Relaxed structures from a DFT study of these cases:
- an O vacancy with added N near the interface of amorphous SiO2 on amorphous InGaZnO4
- an O vacancy near the interface of amorphous SiO2 on amorphous InGaZnO4

They can include metastable forms and reference structures, such as a clean host or a free molecule. Learned potentials proposed many of the starting structures, and made any amorphous part.

A periodic cell (Ga20In20NO149Si35Zn20, charge +3, net moment 2 μB), relaxed in HSE06:
245
Lattice="11 0 0 0 11 0 0 0 26.3236" pbc="T T T"
O 6.816 4.582 0.021
Si 9.248 10.151 0.09
O 7.551 10.028 0.186
O 4.545 10.36 0.309
O 6.61 1.935 0.363
O 9.689 0.6 0.507
O 4.559 3.826 0.536
Zn 8.76 2.205 0.572
Zn 0.396 5.827 0.577
O 1.517 7.498 0.552
Ga 6.191 0.201 0.728
O 1.995 2.546 0.697
O 1.87 10.433 0.798
In 5.377 5.856 0.92
O 9.505 6.038 1.073
O 6.712 7.458 1.103
O 9.945 9.077 1.126
Zn 2.947 3.932 1.865
Ga 0.823 8.832 1.855
In 8.652 7.633 1.965
In 1.718 1.058 2.143
O 9.086 3.14 2.247
O 0.999 4.79 2.24
Zn 4.425 9.518 2.499
O 5.998 10.931 2.527
O 4.278 5.483 2.661
Ga 10.66 3.676 2.947
O 2.502 8.549 2.855
O 10.802 7.587 3.121
O 3.341 0.014 3.236
O 5.994 2.964 3.194
O 0.594 10.39 3.156
O 3.097 2.61 3.307
Zn 7.815 2.506 3.496
O 0.531 2.155 3.602
Zn 3.534 7.069 3.629
In 4.865 1.342 3.802
Ga 5.508 4.618 3.785
O 8.087 8.634 3.752
O 7.001 5.697 3.946
Zn 0.716 6.023 3.871
O 5.026 8.309 4.018
Zn 7.2 10.355 3.978
Ga 2.122 9.941 4.168
O 8.445 0.839 4.339
O 10.263 4.62 4.56
In 10.562 0.608 4.707
Zn 6.701 7.479 4.707
O 2.349 6.216 4.924
In 9.886 8.243 4.874
Ga 2.331 2.283 4.964
O 5.728 -0.001 5.331
O 1.754 0.577 5.44
In 8.326 5.043 5.438
O 4.761 4.748 5.47
O 4.137 2.107 5.712
O 7.257 3.23 5.662
O 2.643 9.05 5.696
Zn 4.782 9.197 5.808
O 10.707 9.837 5.814
O 8.589 7.032 6.012
O 1.798 3.596 6.203
Ga 3.077 4.994 6.201
O 0.174 7.044 6.165
O 10.058 1.907 6.347
Zn 10.813 3.718 6.317
In 7.926 1.328 6.399
Ga 1.893 7.554 6.514
Ga 5.557 3.558 6.7
O 6.107 7.915 6.695
Ga 4.601 0.784 6.925
O 8.18 10.348 7.009
In 1.982 10.499 7.301
O 9.347 4.781 7.385
O 3.098 6.409 7.407
O 5.993 1.818 7.55
Ga 9.996 6.637 7.551
Ga 7.47 8.762 7.615
O 4.273 10.098 7.559
O 6.496 4.896 7.748
Zn 9.992 9.851 7.652
O 3.933 3.925 7.861
Zn 5.336 6.574 7.947
O 2.959 1.197 8.177
O 1.647 8.58 8.201
Zn 10.37 1.663 8.305
Ga 2.416 2.935 8.373
O 9.132 8.108 8.387
O 8.361 2.098 8.509
O 0.296 10.991 8.496
Ga 7.964 4.038 8.605
O 0.579 3.195 8.71
O 0.356 6.124 8.799
Ga 6.631 1.559 9.296
O 6.898 9.259 9.313
In 2.374 6.844 9.428
O 4.46 7.542 9.43
In 4.847 9.566 9.626
Zn 4.766 4.047 9.747
Ga 10.927 4.617 9.741
O 6.601 3.323 9.936
Zn 0.974 9.417 9.936
O 5.329 0.581 10.091
O 9.055 4.479 10.126
O 3.073 2.983 10.24
In 3.168 1.006 10.628
O 3.721 5.484 10.649
O 6.698 6.451 10.572
In 8.432 8.721 10.57
O 2.92 9.998 10.623
O 10.209 9.779 10.653
O 1.525 7.852 11.119
Ga 5.022 6.735 11.225
O 8.671 1.072 11.292
O 0.828 4.933 11.27
Ga 8.15 5.695 11.303
Ga 10.375 0.35 11.537
O 1.064 1.045 11.625
O 9.254 7.086 11.636
Zn 2.534 4.204 11.697
In 7.825 2.812 11.774
O 4.84 8.479 11.953
O 5.793 2.575 12.318
In 0.342 6.656 12.421
O 7.626 9.279 12.497
In 2.825 8.828 12.592
O 7.707 4.606 12.683
O 3.634 1.099 12.783
Zn 7.987 0.148 13.082
O 4.825 5.904 13.132
Si 5.148 1.462 13.325
O 5.997 0.083 13.398
O 2.349 6.918 13.437
Ga 5.872 9.133 13.402
O 10.043 10.891 13.356
Zn 8.61 7.843 13.52
In 1.741 1.014 13.633
O 10.33 2.675 13.568
N 0.547 2.9 13.739
O 2.909 4.285 13.652
O 10.326 5.41 13.65
O 10.502 8.229 13.689
In 6.011 4.212 13.848
O 1.419 9.973 13.841
O 7.973 2.015 13.983
Si 3.402 5.825 13.96
Si 10.824 9.704 14.175
O 6.792 7.817 14.443
O 4.189 9.221 14.431
O 5.045 2.418 14.648
Si 9.18 2.497 14.897
Si 9.836 5.392 15.142
Zn 3.339 3.145 15.198
O 8.722 6.568 15.38
O 9.123 3.96 15.51
O 6.394 5.283 15.487
O 2.206 1.659 15.605
O 3.577 5.885 15.577
Si 7.098 6.699 15.614
O 10.287 9.906 15.691
O 9.804 1.454 15.939
Si 4.176 9.622 16.018
O 0.079 5.604 16.137
O 5.375 10.679 16.231
O 2.797 10.326 16.51
O 7.865 10.87 16.553
Si 9.472 10.981 16.592
O 4.228 3.79 16.923
Si 2.472 0.83 17.009
O 4.439 8.392 17.009
Si 3.63 5.331 17.099
O 6.821 7.302 17.082
Si 6.462 0.274 17.258
O 6.228 1.89 17.354
O 2.135 5.15 17.659
Si 0.555 5.567 17.658
O 3.708 1.476 17.828
Si 4.871 2.592 17.895
Si 5.45 7.505 17.904
O 1.21 0.948 17.966
O 4.62 6.117 18.075
O 9.938 10.781 18.107
O 0.418 7.046 18.287
O 10.653 4.523 18.485
O 6.327 10.679 18.752
Si 10.949 0.719 18.95
O 10.126 2.074 19.2
O 5.159 3.233 19.326
O 5.861 8.165 19.315
O 2.467 8.067 19.608
Si 0.986 7.42 19.745
Si 10.357 3.563 19.75
Si 5.79 9.685 19.913
O 4.22 9.918 20.237
O 0.419 0.069 20.329
O 3.063 4.252 20.466
O 0.035 8.483 20.491
O 9.077 4.055 20.617
O 1.097 6.066 20.606
O 0.645 3.508 20.713
Si 4.625 3.961 20.667
Si 3.233 8.796 20.844
O 5.325 5.401 20.902
Si 1.666 4.663 21.139
Si 0.56 9.791 21.301
O 6.567 9.879 21.299
O 3.992 7.651 21.704
O 2.106 9.546 21.726
O 4.875 3.026 21.95
Si 4.981 6.439 22.097
Si 8.746 4.013 22.2
O 7.441 3.118 22.484
O 6.39 7.072 22.523
O 10.715 10.003 22.638
O 1.817 4.802 22.729
O 8.501 5.508 22.805
O 8.838 8.152 22.822
Si 6.64 10.456 22.828
O 5.964 0.917 22.919
Si 6.021 2.514 22.968
O 10.05 3.48 22.987
O 8.223 10.7 23.095
Si 7.848 6.936 23.163
O 4.302 5.568 23.312
Si 9.357 9.598 23.372
Si 2.865 5.068 23.91
O 5.995 9.495 23.942
O 5.696 3.013 24.48
Si 10.467 3.492 24.549
O 0.622 2.385 24.78
O 2.887 3.674 24.757
O 2.365 6.326 24.809
O 7.636 6.921 24.79
O 9.63 9.554 24.96
O 2.777 9.096 25.119
O 2.863 0.919 25.166
O 10.81 4.971 25.172
O 9.043 3.233 25.324
Si 2.12 2.377 25.398
In 6.27 8.42 25.61
In 8.656 5.313 25.71
Si 2.728 7.588 25.754
Si 3.007 10.485 25.95
Si 5.862 3.272 26.061
O 4.295 7.351 26.236

A periodic cell (Ga20In20NO149Si35Zn20, charge +2, net moment 1 μB), relaxed in HSE06:
245
Lattice="11 0 0 0 11 0 0 0 26.3236" pbc="T T T"
Si 9.303 10.121 0.04
O 6.856 4.575 0.058
O 7.604 10.005 0.132
O 4.626 10.338 0.23
O 9.736 0.577 0.438
O 6.663 1.927 0.381
Zn 8.814 2.176 0.566
O 4.599 3.816 0.568
Zn 0.438 5.811 0.593
O 1.555 7.484 0.555
Ga 6.245 0.182 0.699
O 2.07 2.521 0.721
O 1.967 10.425 0.82
In 5.414 5.845 0.967
O 9.544 6.034 1.062
O 6.739 7.457 1.117
O 9.997 9.065 1.095
Zn 2.994 3.911 1.917
In 8.698 7.632 1.94
Ga 0.888 8.812 1.87
In 1.812 1.037 2.182
O 9.137 3.158 2.208
O 1.05 4.775 2.246
O 6.041 10.887 2.485
Zn 4.505 9.496 2.553
O 4.318 5.467 2.704
Ga 10.711 3.652 2.945
O 2.587 8.527 2.858
O 10.875 7.571 3.108
O 6.036 2.925 3.22
O 0.661 10.356 3.159
O 3.421 10.99 3.301
Zn 7.868 2.482 3.434
O 3.168 2.586 3.362
O 0.573 2.129 3.572
Zn 3.607 7.068 3.701
O 8.152 8.604 3.719
Ga 5.534 4.572 3.828
In 4.96 1.29 3.906
Zn 0.765 6.003 3.893
Zn 7.325 10.344 3.886
O 7.005 5.676 3.976
O 5.083 8.326 4.087
Ga 2.175 9.904 4.18
O 8.537 0.852 4.268
O 10.298 4.599 4.551
In 10.606 0.613 4.727
Zn 6.758 7.476 4.747
O 2.395 6.198 4.95
In 9.939 8.234 4.855
Ga 2.396 2.259 5.015
O 6.036 0.012 5.27
In 8.36 5.01 5.432
O 1.75 0.57 5.451
O 4.761 4.668 5.501
O 7.257 3.224 5.7
O 2.682 9.039 5.714
O 4.147 1.986 5.793
Zn 4.918 9.359 5.833
O 10.731 9.825 5.822
O 8.613 7.019 5.963
O 0.204 7.035 6.145
O 1.805 3.584 6.211
Ga 3.094 4.968 6.25
In 7.836 1.265 6.347
O 10.037 1.903 6.337
Zn 10.818 3.694 6.331
Ga 1.923 7.544 6.527
O 6.122 7.948 6.721
Ga 5.622 3.58 6.773
O 8.23 10.356 7.049
Ga 4.46 0.981 7.316
In 1.969 10.482 7.283
O 9.348 4.786 7.381
O 3.113 6.398 7.439
Ga 9.993 6.636 7.519
Ga 7.477 8.793 7.633
O 4.275 10.187 7.552
O 6.012 1.872 7.659
Zn 10.017 9.839 7.673
O 6.494 4.945 7.792
O 3.919 3.889 7.903
Zn 5.319 6.619 7.982
O 1.639 8.589 8.201
O 2.849 1.23 8.29
Zn 10.339 1.669 8.291
O 9.12 8.091 8.375
O 0.307 0.01 8.486
O 8.385 2.134 8.505
Ga 2.366 2.998 8.479
Ga 7.957 4.05 8.649
O 0.537 3.234 8.742
O 0.354 6.146 8.756
O 6.885 9.289 9.315
O 4.426 7.592 9.445
Ga 6.768 1.574 9.456
In 2.334 6.879 9.456
In 4.842 9.601 9.648
Ga 10.872 4.682 9.742
Zn 4.8 4.022 9.807
O 5.295 0.631 10.022
O 6.636 3.366 9.997
Zn 0.969 9.493 9.96
O 9.031 4.566 10.141
O 3.057 3.011 10.3
In 8.414 8.704 10.549
O 3.708 5.502 10.614
O 6.661 6.511 10.602
O 10.153 9.824 10.596
O 2.933 10.024 10.636
In 3.139 1.032 10.728
O 1.494 7.926 11.128
O 8.505 1.076 11.178
O 0.823 5.088 11.216
Ga 4.972 6.746 11.239
Ga 8.066 5.694 11.357
Ga 10.278 0.415 11.478
O 1.018 1.024 11.576
Zn 2.485 4.282 11.663
O 9.218 7.079 11.656
In 7.919 2.848 12.004
O 4.794 8.453 12.005
O 5.809 2.53 12.347
In 0.307 6.721 12.433
O 7.554 9.293 12.43
O 10.319 2.917 12.62
In 2.792 8.92 12.627
O 3.552 1.126 12.837
O 7.583 4.683 12.781
Zn 7.886 0.144 13.027
O 4.653 5.778 13.142
O 9.94 10.885 13.275
O 5.922 0.075 13.398
Si 5.087 1.491 13.391
Ga 5.844 9.142 13.419
O 2.278 7.036 13.486
Zn 8.595 7.928 13.452
In 1.596 1.198 13.632
O 2.474 4.419 13.624
O 10.47 8.27 13.682
N 10.736 2.587 13.813
O 10.348 5.47 13.764
O 1.358 10.095 13.798
O 8.091 1.915 13.999
In 5.861 4.162 14.001
Si 3.244 5.84 13.97
Si 10.783 9.768 14.122
O 6.903 7.842 14.428
O 4.181 9.234 14.449
O 4.995 2.411 14.701
Si 9.308 2.415 14.907
Zn 1.191 3.813 14.935
Si 9.739 5.338 15.208
O 9.026 3.902 15.467
O 6.389 5.381 15.489
O 1.921 2.05 15.575
O 3.454 5.87 15.572
O 10.262 9.936 15.644
O 8.758 6.539 15.669
Si 7.108 6.764 15.665
Si 4.128 9.792 15.987
O 9.781 1.454 16.102
O 0.16 5.189 16.113
O 2.799 10.695 16.233
O 5.438 10.696 16.217
O 7.903 10.774 16.704
Si 9.497 10.944 16.652
Si 2.438 1.155 16.865
O 4.581 3.94 16.962
O 6.632 7.481 17.026
Si 3.686 5.257 17.053
O 4.221 8.617 17.084
Si 6.482 0.271 17.294
O 6.327 1.883 17.363
O 2.196 4.856 17.613
O 3.717 1.661 17.693
Si 0.65 5.332 17.68
Si 4.979 2.655 17.836
O 1.256 1.098 17.95
Si 5.262 7.649 17.867
O 4.437 6.273 18.038
O 10.093 10.685 18.114
O 0.536 6.862 18.179
O 10.684 4.378 18.528
O 6.222 10.723 18.794
Si 0.063 0.674 18.941
O 10.146 1.944 19.33
O 5.74 8.213 19.306
O 5.223 3.11 19.368
O 2.493 8.017 19.573
Si 1.032 7.326 19.656
Si 10.383 3.448 19.824
Si 5.71 9.713 19.941
O 0.617 10.955 20.258
O 0.035 8.384 20.357
O 4.153 9.918 20.35
O 3.104 4.164 20.481
O 1.144 5.982 20.537
Si 4.671 3.865 20.668
O 9.104 3.989 20.659
O 0.682 3.439 20.771
O 5.361 5.315 20.895
Si 3.222 8.704 20.859
Si 1.715 4.603 21.141
Si 0.563 9.668 21.222
O 6.54 9.882 21.303
O 4.006 7.551 21.677
O 2.047 9.327 21.775
O 4.905 2.973 21.989
Si 5.014 6.362 22.076
Si 8.77 3.952 22.243
O 7.477 3.04 22.526
O 6.42 7.013 22.485
O 10.648 9.955 22.495
O 1.857 4.808 22.725
O 8.853 8.084 22.814
Si 6.62 10.408 22.846
O 8.511 5.441 22.855
O 5.965 0.873 23.009
Si 6.042 2.47 23.015
O 10.094 3.439 23.011
O 8.203 10.632 23.121
Si 7.853 6.882 23.173
O 4.351 5.519 23.32
Si 9.358 9.543 23.336
Si 2.905 5.05 23.913
O 5.971 9.406 23.917
O 5.729 3.007 24.515
Si 10.509 3.476 24.573
O 0.658 2.37 24.823
O 2.916 3.659 24.765
O 2.409 6.314 24.806
O 7.631 6.894 24.796
O 9.709 9.521 24.912
O 2.81 9.078 25.12
O 2.9 0.905 25.158
O 10.853 4.957 25.183
O 9.075 3.227 25.33
Si 2.166 2.36 25.422
In 6.26 8.404 25.624
In 8.685 5.299 25.712
Si 2.765 7.572 25.758
Si 3.069 10.47 25.939
Si 5.903 3.265 26.095
O 4.326 7.325 26.253

A periodic cell (Ga20In20NO149Si35Zn20, charge +2, net moment 1 μB), relaxed in HSE06:
245
Lattice="11 0 0 0 11 0 0 0 26.3236" pbc="T T T"
Si 9.322 10.116 0.085
O 4.73 10.325 0.124
O 7.626 9.987 0.166
O 6.707 1.926 0.402
O 9.741 0.578 0.471
O 1.576 7.497 0.542
Zn 8.842 2.189 0.609
O 4.652 3.793 0.599
Zn 0.45 5.822 0.578
Ga 6.289 0.185 0.72
O 2.189 2.496 0.766
In 5.42 5.831 0.928
O 2.092 10.425 0.854
O 9.545 6.074 1.01
O 6.654 7.503 1.143
O 10.02 9.071 1.15
In 8.633 7.639 1.864
Ga 0.963 8.781 1.879
Zn 3.068 3.871 1.986
In 1.944 1.018 2.232
O 9.128 3.247 2.209
O 1.109 4.748 2.189
O 6.1 10.827 2.5
O 4.395 5.43 2.72
Zn 4.657 9.422 2.666
O 2.777 8.485 2.832
Ga 10.764 3.622 2.882
O 0.052 7.541 3.114
O 6.067 2.856 3.244
O 0.788 10.271 3.187
O 0.535 2.044 3.395
O 3.548 10.964 3.378
Zn 7.933 2.533 3.489
O 3.204 2.564 3.5
Zn 3.738 7.025 3.74
O 8.223 8.552 3.682
Ga 5.633 4.535 3.821
Zn 0.903 5.946 3.821
Zn 7.483 10.318 3.822
In 5.095 1.217 4.041
O 7.084 5.653 3.979
O 8.627 0.858 4.237
O 5.188 8.276 4.249
Ga 2.31 9.82 4.154
O 10.45 4.576 4.521
In 10.703 0.609 4.668
In 10.023 8.174 4.798
O 2.483 6.149 4.942
Zn 6.89 7.438 4.851
Ga 2.619 2.168 5.203
O 6.281 10.92 5.298
In 8.508 5.005 5.4
O 1.767 0.557 5.489
O 4.856 4.571 5.504
O 7.433 3.226 5.613
O 2.689 9.014 5.728
O 10.442 9.878 5.788
O 8.682 6.996 5.925
Zn 5.109 9.352 5.943
O 4.287 1.804 5.963
O 0.246 7.05 6.183
In 7.982 1.244 6.298
O 10.176 1.909 6.3
Zn 10.948 3.702 6.277
Ga 3.225 4.974 6.253
O 1.969 3.528 6.366
Ga 1.967 7.513 6.511
Ga 5.798 3.59 6.791
O 6.302 7.975 6.893
In 2.152 10.491 7.294
O 9.542 4.803 7.364
O 2.995 6.313 7.462
O 6.296 1.925 7.582
Ga 10.08 6.658 7.575
O 4.335 10.171 7.573
O 8.196 10.629 7.631
Ga 4.708 0.983 7.693
Zn 10.084 9.906 7.681
O 6.739 4.941 7.761
Ga 7.58 8.9 7.803
O 4.151 3.869 7.96
Zn 10.552 1.707 8.241
O 1.686 8.611 8.198
O 2.929 1.25 8.382
Ga 2.509 3.064 8.418
Zn 5.84 6.649 8.394
O 9.245 8.162 8.373
O 0.448 0.012 8.489
O 8.679 2.217 8.532
Ga 8.139 4.025 8.619
O 0.688 3.261 8.854
O 0.367 6.202 8.948
Ga 7.151 1.418 9.378
In 2.393 6.934 9.395
O 4.445 7.611 9.454
O 6.878 8.976 9.521
O 5.472 0.603 9.606
In 4.854 9.6 9.709
Ga 10.925 4.665 9.821
Zn 4.944 3.937 9.855
Zn 0.963 9.512 9.9
O 6.777 3.238 9.964
O 9.073 4.665 10.126
O 3.15 3.02 10.299
O 3.636 5.532 10.544
O 6.434 6.156 10.461
In 2.831 1.073 10.713
In 8.483 8.904 10.733
O 10.221 9.944 10.689
O 2.934 10.064 10.657
O 8.288 0.957 11.061
O 1.464 7.962 11.101
Ga 7.975 5.668 11.294
Ga 4.876 6.726 11.271
Ga 10.169 0.574 11.533
O 0.682 4.936 11.489
Zn 2.58 4.329 11.576
O 0.932 1.161 11.694
O 9.045 7.103 11.696
In 7.651 2.786 11.918
O 4.748 8.455 11.994
O 5.581 2.562 12.261
In 0.184 6.888 12.34
O 9.892 2.633 12.385
In 2.725 8.936 12.642
O 7.515 9.325 12.587
O 7.488 4.662 12.736
O 3.439 1.079 12.794
O 4.565 5.8 13.116
Zn 7.78 0.168 13.206
O 5.799 0.1 13.336
Si 4.939 1.501 13.34
O 9.823 10.976 13.306
Zn 0.588 4.17 13.446
Ga 5.72 9.171 13.443
O 2.467 4.375 13.53
O 2.166 7.013 13.453
N 10.394 2.636 13.605
Zn 8.445 7.868 13.592
O 10.333 8.338 13.64
In 1.591 1.213 13.753
O 10.302 5.549 13.773
O 1.247 10.11 13.753
O 7.852 1.995 14.033
In 5.757 4.156 13.984
Si 3.144 5.825 13.954
Si 10.677 9.825 14.11
O 6.618 7.816 14.427
O 4.038 9.255 14.43
O 4.883 2.408 14.654
Si 9.117 2.493 14.887
Si 9.663 5.447 15.255
O 8.569 6.638 15.424
O 8.981 3.989 15.456
O 6.29 5.314 15.508
O 3.39 5.863 15.539
O 1.794 1.899 15.612
Si 6.912 6.746 15.635
O 10.194 9.987 15.642
O 9.656 1.51 16.028
Si 4.012 9.737 16.006
O 10.909 5.589 16.235
O 5.325 10.654 16.183
O 2.671 10.565 16.338
Si 9.391 0.007 16.618
O 7.797 10.806 16.569
Si 2.314 1.064 16.9
O 4.389 3.884 16.944
Si 3.536 5.232 17.032
O 4.17 8.531 17.049
O 6.565 7.408 17.051
Si 6.384 0.257 17.235
O 6.195 1.863 17.315
O 2.046 4.944 17.605
O 3.616 1.58 17.707
Si 0.52 5.468 17.715
Si 4.843 2.621 17.822
Si 5.182 7.581 17.884
O 1.157 1.041 18.014
O 4.353 6.209 18.023
O 9.91 10.779 18.109
O 0.493 6.961 18.326
O 10.576 4.477 18.562
O 6.224 10.668 18.729
Si 10.919 0.71 18.974
O 10.046 2.021 19.328
O 5.163 3.106 19.334
O 5.669 8.18 19.303
O 2.506 8.059 19.66
Si 10.314 3.519 19.836
Si 1.051 7.355 19.78
Si 5.726 9.694 19.915
O 0.421 10.982 20.307
O 4.194 9.966 20.369
O 3.06 4.08 20.488
O 0.06 8.389 20.517
Si 4.641 3.863 20.648
O 1.196 6 20.633
O 9.075 4.066 20.734
O 0.626 3.46 20.76
O 5.259 5.352 20.849
Si 3.244 8.783 20.916
Si 1.7 4.57 21.166
O 6.606 9.861 21.247
Si 0.556 9.726 21.301
O 4.028 7.633 21.751
O 2.084 9.487 21.79
O 4.953 2.999 21.973
Si 4.998 6.382 22.069
Si 8.79 3.958 22.322
O 6.455 6.946 22.442
O 7.506 3.035 22.588
O 10.693 9.964 22.617
O 1.863 4.716 22.755
Si 6.648 10.389 22.798
O 5.982 0.853 22.937
O 8.866 8.072 22.851
Si 6.057 2.45 23.009
O 10.129 3.42 23.045
O 8.532 5.423 23.027
O 8.221 10.618 23.125
Si 7.842 6.891 23.222
O 4.344 5.53 23.313
Si 9.369 9.53 23.387
O 5.992 9.369 23.844
Si 2.908 5.05 23.922
O 5.718 2.935 24.524
Si 10.556 3.466 24.607
O 2.958 3.691 24.822
O 2.383 6.34 24.763
O 7.581 6.942 24.834
O 0.715 2.378 24.888
O 9.704 9.496 24.963
O 2.835 9.092 25.108
O 2.955 0.915 25.161
O 10.886 4.962 25.184
O 9.124 3.22 25.362
Si 2.233 2.369 25.464
In 6.191 8.463 25.624
In 8.704 5.305 25.652
Si 2.769 7.58 25.727
Si 3.14 10.477 25.928
Si 5.936 3.246 26.091
O 4.323 7.297 26.204
O 6.872 4.579 26.32

A periodic cell (Ga20In20NO149Si35Zn20, charge +1), relaxed in HSE06:
245
Lattice="11 0 0 0 11 0 0 0 26.3236" pbc="T T T"
Si 9.315 10.117 0.075
O 4.73 10.334 0.099
O 7.62 9.993 0.156
O 9.736 0.583 0.443
O 6.699 1.929 0.393
O 1.567 7.5 0.544
Zn 8.83 2.19 0.615
O 4.643 3.796 0.587
Zn 0.441 5.82 0.595
Ga 6.282 0.188 0.716
O 2.174 2.507 0.758
O 2.093 10.443 0.843
In 5.415 5.834 0.932
O 9.536 6.071 1.016
O 6.671 7.492 1.132
O 10.011 9.075 1.143
In 8.645 7.642 1.886
Ga 0.953 8.776 1.898
Zn 3.044 3.883 1.986
In 1.917 1.024 2.228
O 9.099 3.228 2.224
O 1.079 4.747 2.206
O 6.088 10.825 2.49
O 4.371 5.433 2.707
Zn 4.634 9.428 2.679
O 2.736 8.493 2.843
Ga 10.731 3.621 2.902
O 0.005 7.534 3.109
O 6.051 2.863 3.231
O 0.77 10.288 3.165
O 0.511 2.044 3.405
O 3.529 10.967 3.358
Zn 7.913 2.514 3.523
O 3.188 2.569 3.483
Zn 3.7 7.027 3.741
O 8.211 8.565 3.693
Ga 5.604 4.536 3.819
Zn 0.854 5.943 3.857
Zn 7.443 10.321 3.856
In 5.068 1.226 4.022
O 7.065 5.643 3.979
O 5.17 8.26 4.221
Ga 2.278 9.851 4.169
O 8.611 0.839 4.271
O 10.399 4.57 4.533
In 10.689 0.607 4.695
Zn 6.862 7.431 4.845
In 10.002 8.176 4.817
O 2.455 6.152 4.939
Ga 2.611 2.206 5.197
O 6.197 10.918 5.28
In 8.453 4.998 5.434
O 1.798 0.572 5.457
O 4.825 4.596 5.495
O 7.382 3.196 5.618
O 2.713 9.012 5.717
O 10.669 9.821 5.774
O 8.645 7.006 5.923
Zn 5.059 9.336 5.933
O 4.304 1.884 5.955
O 0.225 7.008 6.173
O 10.156 1.903 6.317
O 1.933 3.548 6.339
Zn 10.92 3.696 6.302
Ga 3.197 4.99 6.272
In 7.962 1.255 6.355
Ga 1.935 7.535 6.515
Ga 5.722 3.54 6.77
O 6.249 7.941 6.876
In 2.116 10.493 7.275
O 8.29 10.47 7.333
O 9.495 4.79 7.36
O 2.987 6.349 7.461
O 6.248 1.888 7.64
Ga 10.075 6.631 7.588
O 4.319 10.179 7.569
Ga 4.645 0.99 7.682
O 6.69 4.91 7.722
Ga 7.58 8.843 7.741
Zn 10.132 9.827 7.657
O 4.088 3.889 7.937
O 1.64 8.621 8.178
O 2.885 1.26 8.332
Zn 10.485 1.678 8.277
O 0.429 0.013 8.45
Ga 2.461 3.054 8.44
Zn 5.773 6.614 8.351
O 9.224 8.114 8.38
O 8.59 2.172 8.535
Ga 8.075 3.999 8.624
O 0.636 3.256 8.821
O 0.37 6.177 8.923
In 2.364 6.981 9.4
O 4.438 7.613 9.438
O 6.894 9.147 9.445
Ga 6.998 1.482 9.523
O 5.277 0.674 9.693
In 4.851 9.595 9.687
Zn 4.9 4.003 9.835
Ga 10.899 4.656 9.807
O 6.724 3.317 9.983
Zn 0.98 9.652 9.961
O 9.048 4.66 10.101
O 3.142 3.034 10.282
O 6.437 6.224 10.432
O 3.621 5.553 10.537
O 2.969 10.041 10.646
O 10.161 10.068 10.599
In 8.47 8.963 10.706
In 3.045 1.065 10.751
O 8.081 0.946 11.045
O 1.431 8.014 11.082
Ga 7.975 5.712 11.257
Ga 4.87 6.733 11.277
O 0.678 4.954 11.445
Ga 10.255 0.63 11.575
O 1.087 0.976 11.593
Zn 2.572 4.332 11.574
O 9.061 7.143 11.633
In 7.777 2.824 11.958
O 4.743 8.449 12.009
O 9.976 2.422 12.232
O 5.658 2.561 12.308
In 0.195 6.9 12.322
O 7.481 9.288 12.547
O 7.515 4.715 12.711
In 2.723 8.965 12.652
O 3.478 1.121 12.848
Zn 7.777 0.173 13.092
O 4.565 5.779 13.102
O 9.79 10.856 13.25
Zn 0.504 4.136 13.347
O 5.819 0.09 13.375
Si 4.988 1.51 13.389
O 2.188 7.025 13.421
O 2.42 4.391 13.508
Ga 5.729 9.165 13.455
N 10.606 2.464 13.563
Zn 8.454 7.872 13.561
In 1.53 1.247 13.721
O 10.305 5.58 13.726
O 10.347 8.293 13.661
O 1.248 10.101 13.779
Si 3.134 5.814 13.935
O 7.982 1.978 13.982
In 5.796 4.16 13.964
Si 10.678 9.791 14.108
O 4.05 9.254 14.445
O 6.654 7.825 14.451
O 4.968 2.417 14.703
Si 9.307 2.437 14.782
Si 9.7 5.42 15.211
O 9.094 3.933 15.373
O 8.591 6.589 15.424
O 6.285 5.318 15.504
O 3.388 5.85 15.523
O 1.892 1.859 15.61
Si 6.949 6.731 15.639
O 10.189 9.95 15.639
O 9.731 1.487 16.01
Si 4.036 9.727 16.021
O 10.941 5.594 16.202
O 5.339 10.66 16.198
O 2.692 10.515 16.413
Si 9.419 0.005 16.6
O 7.822 10.822 16.578
Si 2.352 1.042 16.909
O 4.382 3.868 16.949
Si 3.547 5.226 17.017
O 4.229 8.505 17.041
O 6.62 7.375 17.073
Si 6.409 0.263 17.236
O 6.219 1.865 17.342
O 2.059 4.962 17.613
O 3.649 1.551 17.74
Si 0.528 5.473 17.686
Si 4.856 2.612 17.824
Si 5.226 7.554 17.881
O 1.189 1.051 18.027
O 4.381 6.191 18.012
O 9.939 10.775 18.097
O 0.487 6.964 18.311
O 10.583 4.488 18.545
O 6.253 10.654 18.73
Si 10.936 0.716 18.957
O 10.058 2.027 19.313
O 5.172 3.115 19.337
O 5.691 8.162 19.309
O 2.506 8.062 19.64
Si 10.319 3.526 19.813
Si 1.05 7.362 19.758
Si 5.742 9.682 19.904
O 0.413 10.999 20.311
O 4.207 9.958 20.352
O 3.062 4.091 20.494
O 0.062 8.4 20.498
Si 4.642 3.867 20.645
O 1.198 6.016 20.627
O 9.077 4.064 20.718
O 0.624 3.477 20.752
O 5.266 5.353 20.853
Si 3.247 8.784 20.893
Si 1.697 4.586 21.157
O 6.609 9.854 21.248
Si 0.559 9.733 21.287
O 4.019 7.632 21.739
O 2.09 9.494 21.768
O 4.95 3.001 21.972
Si 4.994 6.388 22.064
Si 8.789 3.962 22.304
O 6.446 6.957 22.443
O 7.506 3.037 22.576
O 10.704 9.952 22.614
O 1.853 4.734 22.75
O 8.863 8.074 22.837
Si 6.655 10.39 22.792
O 5.989 0.855 22.932
Si 6.058 2.453 23.002
O 10.121 3.429 23.043
O 8.526 5.429 22.999
O 8.23 10.623 23.112
Si 7.84 6.894 23.21
O 4.339 5.538 23.309
Si 9.373 9.529 23.377
O 6.006 9.373 23.844
Si 2.901 5.06 23.917
O 5.719 2.939 24.516
Si 10.547 3.475 24.605
O 2.949 3.699 24.813
O 2.382 6.349 24.764
O 7.585 6.941 24.823
O 0.708 2.387 24.878
O 9.697 9.489 24.955
O 2.95 0.927 25.149
O 2.828 9.098 25.106
O 10.879 4.97 25.185
O 9.119 3.226 25.367
Si 2.224 2.378 25.458
In 6.197 8.464 25.626
In 8.696 5.311 25.658
Si 2.763 7.588 25.732
Si 3.137 10.488 25.92
Si 5.928 3.249 26.085
O 4.318 7.307 26.211
O 6.863 4.583 26.314
